Relaxed crystal structures

Ge5As2Te2 (P-3m1), relaxed in r2SCAN+rVV10:
{"group": "P-3m1", "cell": {"a": 3.993, "c": 14.596}, "sites": [["Ge", "1a", 0, 0, 0], ["Te", "2d", "1/3", "2/3", 0.122], ["Ge", "2d", "1/3", "2/3", 0.7557], ["As", "2c", 0, 0, 0.3505], ["Ge", "2d", "1/3", "2/3", 0.4393]]}

Ge3As4Te2 (P-3m1), relaxed in r2SCAN+rVV10:
{"group": "P-3m1", "cell": {"a": 3.858, "c": 17.884}, "sites": [["Ge", "1a", 0, 0, 0], ["Te", "2d", "1/3", "2/3", 0.0995], ["Ge", "2d", "1/3", "2/3", 0.2475], ["As", "2c", 0, 0, 0.3082], ["As", "2d", "1/3", "2/3", 0.4643]]}
